Relaxed point defects in AlFeAs2O8 (C2)

Each is one defect in a periodic cell, named by the atoms that it adds and removes. Nearby atoms may have rearranged, and its site needn't be the most stable one. Unless it was free, the lattice is the bulk crystal's, which may come from another functional.

One O vacancy (Al8As16Fe8O63), relaxed in r2SCAN+U:
95
Lattice="-7.2319 7.1992 -0.0003 -7.2319 -7.1992 -0.0003 -14.3705 0 14.3783" pbc="T T T"
Al -10.8 -2.136 0.022
O -8.495 0.387 0.421
O -1.331 0.423 0.387
O -4.983 4.112 0.399
O -4.895 -3.244 0.454
O -6.961 -4.694 1.397
O -3.236 -1.211 1.405
O -6.834 2.409 1.386
O -10.343 -1.265 1.479
As -2.321 0.162 1.714
As -5.949 3.792 1.73
As -5.89 -3.466 1.778
As -9.441 0.116 1.772
O -10.586 -5.729 1.926
O -14.23 -2.125 2.018
O -10.481 1.406 2.042
O -6.733 -2.036 2.104
O -12.297 -3.625 3.139
O -15.919 -0.031 3.144
O -8.528 -0.048 3.191
O -12.31 3.387 3.205
Fe -10.917 -4.835 3.551
Fe -14.471 -1.136 3.594
Fe -10.787 2.377 3.614
Fe -7.164 -1.201 3.701
O -12.953 -0.122 4.029
O -9.336 3.487 4.001
O -9.399 -3.855 4.071
O -11.478 -6.015 4.818
O -7.54 -2.242 5.174
O -14.745 -2.117 5.162
O -11.033 1.375 5.171
As -12.485 7.048 5.212
As -15.73 -3.452 5.44
As -12.066 0.075 5.445
As -15.752 3.614 5.468
O -18.574 -1.337 5.661
O -14.776 -4.785 5.781
O -11.141 -1.285 5.766
O -14.757 2.313 5.804
O -16.737 -3.18 6.748
O -20.402 0.318 6.708
O -13.017 0.362 6.795
O -16.708 3.911 6.811
Al -18.135 -2.18 7.114
Al -14.443 -5.798 7.176
Al -10.808 -2.222 7.209
Al -14.389 1.359 7.224
O -12.164 -3.241 7.62
O -15.732 0.31 7.606
O -8.617 0.431 7.58
O -12.2 3.942 7.599
O -17.766 -1.214 8.534
O -14.081 -4.86 8.614
O -10.461 -1.245 8.618
O -14.077 2.323 8.652
As -16.764 0.072 8.905
As -9.546 0.123 8.936
As -13.156 3.694 8.949
As -13.134 -3.522 8.956
O -17.809 -5.783 9.239
O -21.407 -2.191 9.207
O -14.115 -2.185 9.24
O -17.703 1.442 9.173
O -15.928 -0.2 10.344
O -23.1 -0.088 10.336
O -19.503 -3.683 10.369
O -19.492 3.431 10.372
Fe -18.012 -4.74 10.777
Fe -21.623 -1.161 10.756
Fe -14.387 -1.17 10.788
Fe -17.976 2.4 10.753
O -16.503 -3.704 11.186
O -20.114 -0.13 11.181
O -16.523 3.508 11.173
O -12.919 -0.096 11.258
O -21.904 -2.119 12.342
O -18.202 1.391 12.313
O -18.287 -5.686 12.364
O -14.631 -2.16 12.357
As -22.892 -3.456 12.596
As -19.232 0.092 12.596
As -22.863 3.712 12.608
As -26.498 0.18 12.662
O -21.935 -4.793 12.922
O -18.32 -1.27 12.941
O -21.918 2.364 12.922
O -25.507 -1.122 13.016
O -23.875 -3.21 13.932
O -20.19 0.401 13.937
O -27.456 0.471 14.008
O -23.827 3.97 13.955
Al -21.604 -5.715 14.37
Al -17.939 -2.195 14.375
Al -21.537 1.433 14.351
